Relaxed point defects in Ca4Ta6O19 (I23)

Each is one defect in a periodic cell, named by the atoms that it adds and removes. Nearby atoms may have rearranged, and its site needn't be the most stable one. Unless it was free, the lattice is the bulk crystal's, which may come from another functional.

Mo in place of one Ta atom (Ca16MoO76Ta23, atomic moments summing to 0.9 μB), relaxed in r2SCAN:
116
Lattice="-9.2567 -9.2567 0 -9.2567 0 -9.2567 0 -9.2567 -9.2567" pbc="T T T"
Ca -17.251 -17.24 -17.173
O -13.875 -13.914 -17.25
Ca -10.583 -10.565 -17.221
O -9.504 -11.897 -15.482
O -9.021 -6.59 -15.488
Ca -12.6 -15.195 -15.205
Ca -15.195 -12.568 -15.171
O -9.245 -9.242 -15.175
O -7.296 -10.857 -14.107
O -11.24 -7.651 -14.12
O -13.903 -17.234 -13.871
O -17.211 -13.877 -13.888
O -13.88 -13.894 -13.887
O -10.539 -13.886 -13.892
Ta -9.269 -10.784 -13.887
O -13.892 -10.528 -13.897
Ta -12.35 -9.254 -13.889
Ta -6.189 -9.264 -13.867
Ta -9.269 -7.687 -13.893
O -11.245 -10.849 -13.652
O -7.29 -7.665 -13.654
Ca -15.189 -15.199 -12.591
Ca -12.549 -12.615 -12.583
O -9.299 -9.238 -12.613
Ta -9.214 -4.611 -12.362
Ta -9.198 -13.873 -12.325
O -9.032 -11.895 -12.291
O -9.471 -6.589 -12.293
O -15.486 -9.498 -11.914
O -6.247 -9.5 -11.898
O -3.041 -9.05 -11.904
O -12.308 -9.005 -11.909
O -7.647 -14.118 -11.22
O -10.837 -13.661 -11.248
O -7.645 -4.845 -11.229
O -10.844 -4.409 -11.246
O -13.642 -11.247 -10.856
O -4.856 -7.297 -10.854
O -4.431 -11.25 -10.848
Ta -13.888 -9.293 -10.802
Ta -4.643 -9.274 -10.798
O -14.173 -7.297 -10.829
Ca -10.532 -17.233 -10.595
Ca -10.522 -7.983 -10.607
O -13.837 -13.894 -10.536
Ca -17.184 -10.587 -10.538
Ca -7.955 -10.64 -10.51
O -11.871 -15.509 -9.499
O -11.885 -6.246 -9.505
O -6.561 -3.06 -9.469
O -6.606 -12.328 -9.438
O -9.235 -15.198 -9.252
Ta -10.733 -13.909 -9.291
O -9.188 -12.658 -9.293
O -15.183 -9.307 -9.259
O -12.62 -9.257 -9.254
O -9.256 -9.275 -9.256
O -3.358 -9.283 -9.257
Ta -13.795 -6.187 -9.292
Ta -4.575 -6.188 -9.273
O -9.235 -5.905 -9.257
Ta -10.752 -4.6 -9.298
O -9.241 -3.336 -9.268
O -9.259 -0.023 -9.258
Mo -7.629 -13.949 -9.219
Ta -13.825 -12.357 -9.239
Ta -4.629 -12.353 -9.244
O -5.916 -9.271 -9.249
Ta -7.667 -4.643 -9.236
O -6.648 -15.48 -9.01
O -11.862 -12.294 -9.036
O -6.569 -6.224 -9.028
O -11.908 -3.041 -9.044
Ca -7.95 -7.953 -7.96
O -4.586 -4.647 -7.974
Ca -10.588 -10.529 -7.927
O -14.087 -11.249 -7.65
O -4.836 -11.241 -7.652
Ta -13.917 -9.267 -7.709
Ta -4.63 -9.261 -7.705
O -13.707 -7.288 -7.68
O -4.385 -7.292 -7.667
O -10.84 -14.11 -7.299
O -7.624 -13.623 -7.251
O -10.86 -4.858 -7.309
O -7.677 -4.395 -7.275
O -12.314 -9.46 -6.601
O -3.026 -9.479 -6.603
O -15.498 -9.051 -6.595
O -6.232 -9.034 -6.608
Ta -9.257 -13.864 -6.209
O -9.49 -11.892 -6.237
O -9.038 -6.594 -6.232
Ta -9.305 -4.618 -6.173
O -9.274 -9.248 -5.918
Ca -3.319 -5.918 -5.949
Ca -5.951 -3.328 -5.928
O -7.294 -10.841 -4.856
O -11.249 -7.654 -4.851
Ta -9.265 -10.787 -4.633
Ta -12.353 -9.254 -4.623
Ta -6.184 -9.244 -4.628
O -4.638 -7.968 -4.633
Ta -9.271 -7.691 -4.638
O -7.972 -4.626 -4.626
O -4.625 -4.622 -4.633
O -1.256 -4.62 -4.643
O -4.638 -1.282 -4.619
O -11.243 -10.853 -4.416
O -7.291 -7.655 -4.405
O -9.28 -9.244 -3.356
Ca -5.928 -5.926 -3.325
Ca -3.322 -3.319 -3.329
O -9.037 -11.896 -3.03
O -9.483 -6.595 -3.044
O -4.622 -4.641 -1.294

Mo in place of one Ta atom (Ca32MoO152Ta47, charge +1), loosely relaxed in r2SCAN:
232
Lattice="9.2567 9.2567 -9.2567 9.2567 9.2567 9.2567 9.2567 -9.2567 -9.2567" pbc="T T T"
O 18.753 2.659 -15.484
Ca 15.19 3.315 -15.184
O 16.548 1.598 -14.098
O 13.893 -1.282 -13.886
Ta 15.442 -0.003 -13.883
O 13.896 1.278 -13.883
Ta 18.525 1.547 -13.885
O 16.549 -1.601 -13.663
Ca 15.189 -3.321 -12.579
Ca 15.19 5.935 -12.576
O 18.307 2.662 -12.292
Ta 18.528 4.634 -12.337
O 12.282 -0.218 -11.916
O 15.483 0.204 -11.904
O 20.124 4.419 -11.237
O 16.929 4.849 -11.236
O 13.667 1.977 -10.859
O 14.104 7.289 -10.852
O 23.359 7.279 -10.861
O 14.064 -1.981 -10.84
Ta 13.876 0.006 -10.808
Ca 17.215 1.307 -10.572
Ca 10.563 7.943 -10.555
Ca 19.825 7.945 -10.56
O 13.895 4.633 -10.537
O 11.91 -3.152 -9.476
O 15.868 3.03 -9.478
O 11.919 6.227 -9.473
O 21.172 6.23 -9.47
Mo 10.824 -4.62 -9.261
O 9.315 -3.378 -9.28
O 12.589 0.009 -9.261
O 15.152 -0.01 -9.257
Ta 13.892 3.088 -9.263
O 9.264 3.349 -9.257
O 18.522 3.35 -9.262
Ta 10.811 4.629 -9.256
Ta 16.975 4.63 -9.259
Ta 20.069 4.63 -9.258
O 9.263 5.909 -9.256
O 18.522 5.909 -9.254
Ta 13.892 6.174 -9.252
Ta 23.15 6.176 -9.257
O 18.52 9.246 -9.253
O 9.261 9.258 -9.25
O 12.587 9.257 -9.252
O 9.312 -5.881 -9.243
Ta 13.994 -3.081 -9.232
O 11.903 -6.101 -9.045
O 11.92 3.032 -9.038
O 21.172 3.03 -9.042
O 15.868 6.23 -9.041
Ca 10.562 1.314 -7.96
O 13.899 4.629 -7.977
Ca 7.956 7.947 -7.951
Ca 19.832 10.554 -7.955
Ca 7.939 -1.259 -7.929
Ca 17.236 -1.27 -7.922
Ca 17.211 7.95 -7.943
Ca 10.56 10.55 -7.941
O 13.614 -1.983 -7.681
Ta 13.87 0.012 -7.714
O 14.108 1.973 -7.662
O 13.67 7.286 -7.656
O 22.933 7.283 -7.659
Ta 13.876 9.258 -7.705
Ta 23.158 9.255 -7.713
O 7.675 -4.864 -7.295
O 10.839 -4.402 -7.333
O 7.66 4.416 -7.28
O 16.928 4.411 -7.282
O 10.861 4.848 -7.28
O 20.123 4.841 -7.279
O 15.465 -0.241 -6.61
O 12.277 0.225 -6.605
O 24.753 9.035 -6.602
O 15.483 9.059 -6.609
O 12.28 9.477 -6.598
O 21.559 9.484 -6.609
Ta 9.249 -4.625 -6.167
O 9.036 -2.651 -6.237
O 18.73 2.648 -6.227
O 9.474 2.658 -6.231
Ta 9.26 4.635 -6.177
Ta 18.526 4.623 -6.181
O 9.046 6.609 -6.228
O 18.304 6.595 -6.222
O 18.743 11.908 -6.231
Ca 12.575 -3.316 -5.918
O 9.241 0.006 -5.91
O 18.506 -0.005 -5.906
Ca 5.935 3.331 -5.936
Ca 15.193 3.324 -5.939
Ca 12.584 5.93 -5.93
Ca 21.853 5.936 -5.94
O 9.268 9.26 -5.91
O 18.52 9.255 -5.909
O 11.224 -1.593 -4.852
O 20.499 7.658 -4.859
O 7.277 1.611 -4.835
O 16.532 1.593 -4.85
O 11.24 7.656 -4.844
O 16.549 10.86 -4.847
O 4.634 -4.627 -4.628
O 7.982 -4.627 -4.636
O 10.549 -4.612 -4.644
Ta 9.25 -1.539 -4.631
O 4.627 -1.275 -4.623
O 13.876 -1.285 -4.63
Ta 6.169 0.013 -4.62
Ta 12.333 0.004 -4.629
Ta 15.426 -0.01 -4.634
O 13.884 1.276 -4.632
Ta 18.506 1.541 -4.629
Ta 9.256 1.557 -4.632
O 4.629 4.627 -4.623
O 7.986 4.636 -4.623
O 10.546 4.632 -4.629
O 13.891 4.624 -4.629
O 17.238 4.628 -4.625
O 19.804 4.608 -4.616
Ta 9.267 7.712 -4.627
Ta 18.524 7.711 -4.631
O 13.897 7.978 -4.632
Ta 12.347 9.254 -4.621
Ta 15.441 9.262 -4.629
Ta 21.605 9.258 -4.636
O 13.892 10.538 -4.626
Ta 18.524 10.803 -4.629
O 19.803 13.885 -4.627
O 7.276 -1.589 -4.402
O 16.535 -1.608 -4.417
O 11.23 1.603 -4.412
O 16.548 7.661 -4.415
O 11.242 10.855 -4.4
O 20.498 10.856 -4.414
O 9.255 0.005 -3.351
O 18.504 -0.003 -3.346
Ca 12.586 3.316 -3.33
Ca 15.189 5.942 -3.332
O 9.266 9.26 -3.347
O 18.53 9.254 -3.347
Ca 12.594 12.576 -3.32
Ca 21.837 12.583 -3.329
Ca 15.19 15.184 -3.322
Ta 9.274 4.633 -3.085
Ta 18.506 4.624 -3.093
Ta 18.517 13.881 -3.08
O 9.477 -2.649 -3.035
O 9.046 2.659 -3.028
O 18.298 2.651 -3.021
O 9.487 6.607 -3.024
O 18.753 6.596 -3.033
O 18.305 11.907 -3.029
O 3.016 -0.219 -2.651
O 12.282 -0.213 -2.654
O 15.481 0.204 -2.661
O 15.494 9.48 -2.654
O 6.208 0.244 -2.643
O 12.301 9.03 -2.648
O 10.873 4.412 -1.974
O 7.674 4.852 -1.963
O 16.93 4.859 -1.967
O 20.118 13.668 -1.976
O 16.917 14.099 -1.977
O 20.097 4.406 -1.929
O 4.353 1.988 -1.577
O 13.689 1.977 -1.605
O 14.134 7.282 -1.594
O 13.674 11.23 -1.597
Ta 4.611 -0.005 -1.542
Ta 13.882 -0.005 -1.549
Ta 13.899 9.259 -1.543
Ca 7.979 1.271 -1.333
Ca 17.203 1.256 -1.331
O 4.699 4.647 -1.28
O 13.926 4.63 -1.276
Ca 10.577 7.958 -1.302
Ca 19.813 7.97 -1.327
Ca 17.214 10.566 -1.307
O 13.889 13.885 -1.28
O 6.65 3.001 -0.234
O 15.904 3.012 -0.23
O 11.946 6.226 -0.216
O 15.867 12.285 -0.216
O 5.893 0.018 0.002
O 12.614 0.006 -0.001
O 15.174 -0.005 -0.007
Ta 4.727 3.088 -0.025
Ta 13.914 3.075 -0.006
O 9.289 3.347 -0.002
Ta 7.779 4.625 -0.001
Ta 10.849 4.63 -0.001
Ta 16.968 4.618 -0.003
O 9.29 5.907 -0.001
Ta 13.922 6.181 0.005
O 9.264 9.265 -0.003
O 12.613 9.254 0.001
O 15.174 9.264 0.008
O 18.516 9.252 -0.006
Ta 13.892 12.34 0
Ta 16.972 13.885 0
O 11.942 3.03 0.218
O 15.91 6.235 0.224
O 6.657 6.257 0.234
O 15.868 15.486 0.213
O 4.694 4.616 1.28
O 13.928 4.626 1.275
Ca 10.569 10.569 1.3
O 13.894 13.887 1.28
Ta 13.883 9.263 1.549
O 4.802 1.988 1.584
O 14.135 1.975 1.592
O 13.696 7.28 1.603
O 14.101 11.237 1.605
O 7.676 4.403 1.962
O 10.873 4.845 1.974
O 15.481 9.057 2.664
O 12.284 9.47 2.654
O 9.044 6.599 3.029
Ta 9.274 4.625 3.086
Ca 5.935 3.321 3.321
Ca 12.589 5.94 3.327
O 11.229 7.654 4.412
O 4.629 4.627 4.624
O 7.986 4.624 4.623
Ta 9.255 7.702 4.633
Ta 12.333 9.252 4.63
O 13.875 10.543 4.634
O 11.224 10.851 4.845
Ca 12.569 12.568 5.909
O 9.473 6.602 6.233

W in place of one Ta atom (Ca16O76Ta23W, charge -1), loosely relaxed in r2SCAN:
116
Lattice="-9.2567 -9.2567 0 -9.2567 0 -9.2567 0 -9.2567 -9.2567" pbc="T T T"
Ca -10.587 -10.6 -17.263
Ca -17.175 -17.305 -17.244
O -13.837 -13.899 -17.221
O -8.965 -6.604 -15.568
O -9.498 -11.907 -15.491
Ca -12.582 -15.174 -15.231
O -9.227 -9.255 -15.214
Ca -15.108 -12.507 -15.091
O -7.28 -10.866 -14.116
O -11.222 -7.678 -14.143
Ta -9.247 -7.697 -13.955
O -13.896 -17.243 -13.857
O -17.229 -13.876 -13.938
O -13.845 -13.904 -13.852
O -10.546 -13.87 -13.859
Ta -9.257 -10.8 -13.905
O -13.895 -10.535 -13.932
Ta -12.338 -9.283 -13.9
Ta -6.181 -9.273 -13.849
O -11.241 -10.864 -13.655
O -7.276 -7.662 -13.672
O -9.278 -9.237 -12.66
Ca -15.189 -15.2 -12.578
Ca -12.491 -12.682 -12.51
Ta -9.245 -4.624 -12.394
O -9.038 -11.899 -12.324
O -9.459 -6.605 -12.343
Ta -9.247 -13.88 -12.227
O -15.466 -9.517 -11.923
O -6.25 -9.484 -11.889
O -3.021 -9.059 -11.893
O -12.314 -9 -11.923
O -7.657 -4.832 -11.266
O -10.849 -4.432 -11.272
O -10.828 -13.707 -11.167
O -7.7 -14.081 -11.121
O -13.625 -11.239 -10.848
O -4.456 -11.242 -10.824
Ta -13.882 -9.278 -10.795
Ta -4.633 -9.267 -10.784
O -14.171 -7.298 -10.838
O -4.838 -7.292 -10.844
Ca -10.519 -17.148 -10.558
Ca -17.228 -10.639 -10.591
Ca -10.516 -7.906 -10.625
O -13.831 -13.881 -10.542
Ca -7.968 -10.667 -10.527
O -11.878 -15.464 -9.45
O -9.198 -12.514 -9.487
O -11.937 -6.218 -9.5
O -6.563 -3.062 -9.486
O -9.239 -15.319 -9.439
O -6.637 -12.379 -9.387
O -15.188 -9.261 -9.252
O -9.256 -9.238 -9.299
Ta -13.915 -6.168 -9.272
Ta -4.543 -6.168 -9.262
O -9.249 -5.922 -9.301
Ta -10.798 -4.627 -9.283
Ta -7.686 -4.635 -9.266
O -9.257 -3.341 -9.307
O -9.258 -0.045 -9.295
Ta -13.806 -12.358 -9.239
Ta -4.701 -12.367 -9.23
O -12.61 -9.283 -9.246
O -5.913 -9.267 -9.243
O -3.36 -9.26 -9.249
Ta -10.636 -13.903 -9.075
O -6.576 -6.206 -9.064
O -11.931 -3.061 -9.07
O -6.65 -15.414 -8.964
W -7.883 -13.907 -9.019
O -11.86 -12.307 -8.964
Ca -10.62 -10.445 -7.965
Ca -7.936 -7.92 -8.013
O -4.638 -4.64 -7.968
O -14.111 -11.241 -7.657
Ta -13.912 -9.264 -7.701
Ta -4.636 -9.254 -7.694
O -13.697 -7.291 -7.678
O -4.42 -7.289 -7.65
O -4.835 -11.231 -7.641
O -10.82 -4.862 -7.301
O -7.698 -4.401 -7.291
O -10.99 -14.227 -7.204
O -7.476 -13.577 -7.213
O -12.321 -9.46 -6.589
O -3.012 -9.485 -6.617
O -15.486 -9.056 -6.584
O -6.254 -9.031 -6.614
Ta -9.25 -13.891 -6.272
O -9.498 -11.92 -6.329
O -9.026 -6.611 -6.235
Ta -9.268 -4.632 -6.118
O -9.305 -9.265 -5.962
Ca -5.958 -3.355 -5.951
Ca -3.395 -5.984 -5.861
O -7.297 -10.831 -4.881
O -11.248 -7.654 -4.858
Ta -9.272 -10.817 -4.705
O -4.624 -7.98 -4.673
O -1.251 -4.641 -4.69
Ta -12.342 -9.253 -4.604
Ta -6.182 -9.228 -4.633
Ta -9.268 -7.712 -4.646
O -7.968 -4.647 -4.594
O -4.671 -4.617 -4.585
O -4.628 -1.286 -4.589
O -11.242 -10.87 -4.445
O -7.284 -7.651 -4.4
O -9.259 -9.277 -3.409
Ca -3.351 -3.314 -3.297
Ca -6.026 -5.841 -3.239
O -9.053 -11.905 -3.085
O -9.475 -6.613 -3.07
O -4.666 -4.642 -1.295

W in place of one Ta atom (Ca16O76Ta23W, charge -3), loosely relaxed in r2SCAN:
116
Lattice="-9.2567 -9.2567 0 -9.2567 0 -9.2567 0 -9.2567 -9.2567" pbc="T T T"
Ca -17.242 -17.205 -17.311
O -13.874 -13.881 -17.212
Ca -10.575 -10.663 -17.24
O -9.489 -11.91 -15.457
O -8.987 -6.618 -15.521
Ca -12.57 -15.171 -15.237
Ca -15.16 -12.566 -15.152
O -9.258 -9.268 -15.167
O -7.276 -10.868 -14.115
O -11.231 -7.669 -14.124
O -13.887 -17.241 -13.879
O -17.215 -13.884 -13.937
O -13.857 -13.907 -13.862
Ta -9.253 -10.807 -13.864
O -13.889 -10.534 -13.899
Ta -12.334 -9.28 -13.885
Ta -6.176 -9.267 -13.878
Ta -9.255 -7.706 -13.926
O -10.543 -13.878 -13.842
O -7.275 -7.668 -13.654
O -11.239 -10.874 -13.634
Ca -15.205 -15.189 -12.562
O -9.263 -9.25 -12.626
Ca -12.532 -12.66 -12.507
Ta -9.256 -4.634 -12.445
O -9.024 -11.902 -12.276
O -9.472 -6.615 -12.32
Ta -9.263 -13.884 -12.229
O -15.486 -9.5 -11.913
O -6.225 -9.491 -11.906
O -12.29 -9.016 -11.912
O -3.038 -9.039 -11.906
O -7.676 -4.852 -11.266
O -10.839 -4.416 -11.271
O -10.839 -13.671 -11.164
O -7.708 -14.092 -11.117
O -13.664 -11.23 -10.86
O -14.129 -7.291 -10.855
O -4.41 -11.232 -10.828
Ta -13.886 -9.264 -10.801
Ta -4.632 -9.258 -10.791
O -4.872 -7.29 -10.84
Ca -17.213 -10.677 -10.552
Ca -10.522 -17.184 -10.483
O -13.838 -13.877 -10.548
Ca -7.976 -10.605 -10.477
Ca -10.558 -7.848 -10.549
O -11.897 -15.515 -9.474
O -11.952 -6.189 -9.477
O -6.577 -3.075 -9.476
O -6.635 -12.285 -9.44
O -9.255 -15.565 -9.263
O -12.612 -9.278 -9.255
O -15.171 -9.243 -9.255
O -9.255 -9.155 -9.272
Ta -4.505 -6.161 -9.259
O -9.264 -5.925 -9.278
Ta -10.832 -4.627 -9.288
Ta -7.689 -4.638 -9.285
O -9.258 -3.342 -9.278
O -9.262 -0.125 -9.271
Ta -13.758 -12.362 -9.234
Ta -4.767 -12.363 -9.249
O -9.228 -12.238 -9.25
O -5.91 -9.275 -9.242
O -3.355 -9.241 -9.246
Ta -14.022 -6.162 -9.236
Ta -10.496 -13.928 -9.143
W -8.023 -13.864 -9.116
O -11.937 -3.07 -9.054
O -6.638 -15.46 -8.986
O -11.893 -12.284 -8.993
O -6.585 -6.197 -9.045
Ca -10.528 -10.574 -8.04
Ca -7.942 -7.867 -7.984
O -4.633 -4.641 -7.958
O -14.132 -11.231 -7.658
Ta -13.894 -9.264 -7.71
Ta -4.629 -9.255 -7.699
O -13.661 -7.293 -7.661
O -4.828 -11.225 -7.633
O -4.425 -7.289 -7.633
O -10.817 -4.851 -7.274
O -7.695 -4.411 -7.271
O -10.981 -14.162 -7.239
O -7.513 -13.601 -7.249
O -12.298 -9.485 -6.597
O -3.013 -9.49 -6.6
O -15.482 -9.041 -6.593
O -6.245 -9.027 -6.599
Ta -9.237 -13.901 -6.356
O -9.502 -11.917 -6.263
O -9.026 -6.614 -6.199
Ta -9.256 -4.636 -6.125
Ca -5.948 -3.357 -5.97
O -9.259 -9.256 -5.916
Ca -3.333 -5.928 -5.893
O -7.278 -10.848 -4.864
O -11.237 -7.657 -4.857
Ta -9.254 -10.82 -4.682
O -1.271 -4.659 -4.689
Ta -12.335 -9.259 -4.625
Ta -6.177 -9.235 -4.625
O -4.623 -7.988 -4.638
Ta -9.26 -7.717 -4.601
O -7.967 -4.64 -4.577
O -4.655 -4.611 -4.588
O -4.625 -1.286 -4.613
O -11.235 -10.858 -4.406
O -7.276 -7.643 -4.379
O -9.252 -9.272 -3.37
Ca -3.325 -3.314 -3.287
Ca -5.997 -5.847 -3.232
O -9.039 -11.912 -3.074
O -9.487 -6.615 -3.023
O -4.687 -4.642 -1.29

W in place of one Ta atom (Ca16O76Ta23W, charge -2, atomic moments summing to 0.9 μB), loosely relaxed in r2SCAN:
116
Lattice="-9.2567 -9.2567 0 -9.2567 0 -9.2567 0 -9.2567 -9.2567" pbc="T T T"
Ca -17.222 -17.224 -17.306
Ca -10.581 -10.635 -17.264
O -13.845 -13.891 -17.22
O -9.494 -11.911 -15.478
O -8.977 -6.609 -15.539
Ca -12.576 -15.164 -15.248
O -9.247 -9.261 -15.191
Ca -15.126 -12.524 -15.118
O -7.28 -10.866 -14.125
O -11.227 -7.672 -14.135
O -13.892 -17.243 -13.879
O -17.219 -13.881 -13.936
O -13.844 -13.902 -13.856
O -10.549 -13.877 -13.861
Ta -9.258 -10.801 -13.89
O -13.893 -10.534 -13.929
Ta -12.337 -9.285 -13.902
Ta -6.181 -9.268 -13.877
Ta -9.255 -7.703 -13.939
O -7.277 -7.666 -13.662
O -11.241 -10.874 -13.648
Ca -15.189 -15.199 -12.574
O -9.273 -9.245 -12.643
Ca -12.506 -12.679 -12.499
Ta -9.244 -4.629 -12.414
Ta -9.255 -13.886 -12.266
O -9.027 -11.903 -12.309
O -9.466 -6.608 -12.331
O -15.47 -9.511 -11.925
O -6.229 -9.493 -11.909
O -3.034 -9.05 -11.914
O -12.299 -9.012 -11.925
O -7.656 -4.846 -11.272
O -10.845 -4.418 -11.28
O -7.752 -14.089 -11.09
O -10.795 -13.689 -11.146
O -13.639 -11.238 -10.858
O -14.144 -7.296 -10.854
O -4.426 -11.242 -10.831
Ta -13.878 -9.272 -10.806
Ta -4.63 -9.267 -10.796
O -4.853 -7.294 -10.844
O -13.831 -13.881 -10.55
Ca -17.216 -10.659 -10.569
Ca -10.539 -7.873 -10.585
Ca -10.525 -17.162 -10.521
Ca -7.972 -10.635 -10.501
O -11.888 -15.478 -9.459
O -11.945 -6.199 -9.498
O -6.567 -3.07 -9.488
O -6.635 -12.329 -9.41
O -9.251 -15.487 -9.322
O -9.225 -12.335 -9.344
O -12.608 -9.289 -9.257
O -3.355 -9.252 -9.253
O -15.175 -9.248 -9.261
O -9.256 -9.193 -9.29
Ta -13.983 -6.17 -9.253
Ta -4.526 -6.169 -9.263
O -9.256 -5.922 -9.3
Ta -10.823 -4.63 -9.297
Ta -7.686 -4.635 -9.284
O -9.253 -3.345 -9.302
O -9.264 -0.087 -9.293
Ta -13.778 -12.364 -9.241
Ta -4.742 -12.371 -9.247
O -5.909 -9.277 -9.25
Ta -10.543 -13.925 -9.1
W -7.98 -13.876 -9.056
O -6.581 -6.203 -9.059
O -11.931 -3.068 -9.067
O -6.638 -15.424 -8.979
O -11.88 -12.321 -8.975
Ca -10.57 -10.526 -8.02
Ca -7.937 -7.893 -8.007
O -4.644 -4.645 -7.965
O -14.125 -11.238 -7.665
Ta -13.904 -9.268 -7.71
Ta -4.631 -9.262 -7.703
O -13.667 -7.295 -7.676
O -4.822 -11.23 -7.639
O -4.422 -7.293 -7.647
O -10.813 -4.86 -7.295
O -7.695 -4.405 -7.287
O -10.98 -14.197 -7.223
O -7.504 -13.566 -7.225
O -12.303 -9.483 -6.605
O -3.006 -9.484 -6.615
O -15.487 -9.038 -6.6
O -6.248 -9.029 -6.614
Ta -9.24 -13.895 -6.298
O -9.503 -11.917 -6.294
O -9.019 -6.611 -6.224
Ta -9.261 -4.634 -6.141
Ca -5.949 -3.355 -5.966
O -9.284 -9.263 -5.944
Ca -3.372 -5.968 -5.884
O -7.289 -10.835 -4.877
O -11.244 -7.655 -4.871
Ta -9.264 -10.82 -4.692
O -4.621 -7.984 -4.665
O -1.255 -4.643 -4.687
Ta -12.342 -9.259 -4.629
Ta -6.181 -9.227 -4.635
Ta -9.268 -7.72 -4.636
O -7.961 -4.647 -4.592
O -4.666 -4.621 -4.59
O -4.628 -1.287 -4.624
O -11.24 -10.866 -4.424
O -7.281 -7.646 -4.392
O -9.256 -9.274 -3.395
Ca -3.332 -3.321 -3.3
Ca -6.01 -5.839 -3.227
O -9.038 -11.908 -3.079
O -9.484 -6.616 -3.057
O -4.686 -4.646 -1.3

W in place of one Ta atom (Ca16O76Ta23W, atomic moments summing to 0.9 μB), loosely relaxed in r2SCAN:
116
Lattice="-9.2567 -9.2567 0 -9.2567 0 -9.2567 0 -9.2567 -9.2567" pbc="T T T"
Ca -17.227 -17.249 -17.185
O -13.83 -13.91 -17.244
Ca -10.576 -10.565 -17.213
O -9.499 -11.903 -15.478
O -9.015 -6.599 -15.497
Ca -12.595 -15.178 -15.221
Ca -15.191 -12.554 -15.162
O -9.247 -9.251 -15.177
O -7.294 -10.864 -14.109
O -11.237 -7.658 -14.114
O -13.905 -17.24 -13.865
O -17.214 -13.876 -13.896
O -13.881 -13.889 -13.89
O -10.54 -13.888 -13.894
Ta -9.265 -10.79 -13.881
O -13.894 -10.532 -13.902
Ta -12.349 -9.261 -13.89
Ta -6.189 -9.272 -13.862
Ta -9.265 -7.691 -13.906
O -11.245 -10.854 -13.652
O -7.288 -7.67 -13.657
Ca -15.188 -15.205 -12.603
Ca -12.571 -12.601 -12.582
O -9.29 -9.243 -12.615
Ta -9.226 -4.619 -12.365
Ta -9.236 -13.873 -12.334
O -9.03 -11.897 -12.285
O -9.466 -6.596 -12.3
O -15.483 -9.496 -11.914
O -6.249 -9.502 -11.894
O -12.31 -9.012 -11.91
O -3.036 -9.045 -11.903
O -10.845 -4.41 -11.252
O -7.686 -14.14 -11.207
O -10.856 -13.651 -11.25
O -7.646 -4.849 -11.237
O -13.656 -11.246 -10.858
O -4.869 -7.297 -10.854
O -4.427 -11.243 -10.844
Ta -13.889 -9.285 -10.796
Ta -4.638 -9.272 -10.796
O -14.166 -7.295 -10.837
Ca -10.539 -17.23 -10.588
Ca -17.2 -10.583 -10.557
Ca -10.519 -7.978 -10.612
O -13.855 -13.897 -10.532
Ca -7.94 -10.625 -10.517
O -11.901 -15.516 -9.502
O -11.889 -6.25 -9.505
O -6.578 -3.049 -9.479
O -6.589 -12.353 -9.436
O -9.271 -15.212 -9.283
Ta -10.789 -13.936 -9.29
O -9.2 -12.664 -9.287
O -15.185 -9.285 -9.255
O -12.616 -9.276 -9.253
O -9.255 -9.278 -9.263
O -3.36 -9.272 -9.255
Ta -13.818 -6.179 -9.291
Ta -4.624 -6.19 -9.263
O -9.245 -5.904 -9.267
Ta -10.777 -4.608 -9.293
Ta -7.693 -4.635 -9.254
O -9.247 -3.342 -9.276
O -9.257 -0.022 -9.26
W -7.699 -13.947 -9.224
Ta -13.851 -12.352 -9.245
Ta -4.636 -12.355 -9.242
O -5.918 -9.273 -9.248
O -6.622 -15.447 -8.995
O -11.879 -12.306 -9.04
O -6.595 -6.233 -9.027
O -11.901 -3.029 -9.05
Ca -7.962 -7.959 -7.956
O -4.611 -4.644 -7.974
Ca -10.599 -10.531 -7.943
O -14.097 -11.248 -7.655
Ta -13.912 -9.261 -7.706
Ta -4.634 -9.266 -7.703
O -13.689 -7.292 -7.68
O -4.393 -7.288 -7.664
O -4.83 -11.236 -7.645
O -10.836 -14.126 -7.306
O -10.848 -4.854 -7.309
O -7.671 -4.395 -7.284
O -7.612 -13.624 -7.249
O -12.315 -9.473 -6.599
O -3.024 -9.474 -6.603
O -15.495 -9.054 -6.593
O -6.236 -9.028 -6.608
Ta -9.247 -13.868 -6.219
O -9.494 -11.898 -6.245
O -9.035 -6.598 -6.232
Ta -9.282 -4.622 -6.179
O -9.286 -9.251 -5.923
Ca -3.321 -5.933 -5.934
Ca -5.939 -3.327 -5.934
O -7.297 -10.834 -4.86
O -11.254 -7.655 -4.863
O -1.253 -4.636 -4.652
Ta -9.271 -10.794 -4.644
Ta -12.351 -9.251 -4.621
Ta -6.186 -9.239 -4.626
O -4.636 -7.968 -4.639
Ta -9.277 -7.697 -4.635
O -7.976 -4.631 -4.624
O -4.63 -4.629 -4.63
O -4.637 -1.287 -4.613
O -11.245 -10.855 -4.412
O -7.294 -7.653 -4.403
O -9.276 -9.249 -3.359
Ca -5.947 -5.921 -3.322
Ca -3.334 -3.321 -3.32
O -9.506 -6.6 -3.052
O -9.038 -11.902 -3.042
O -4.599 -4.639 -1.296
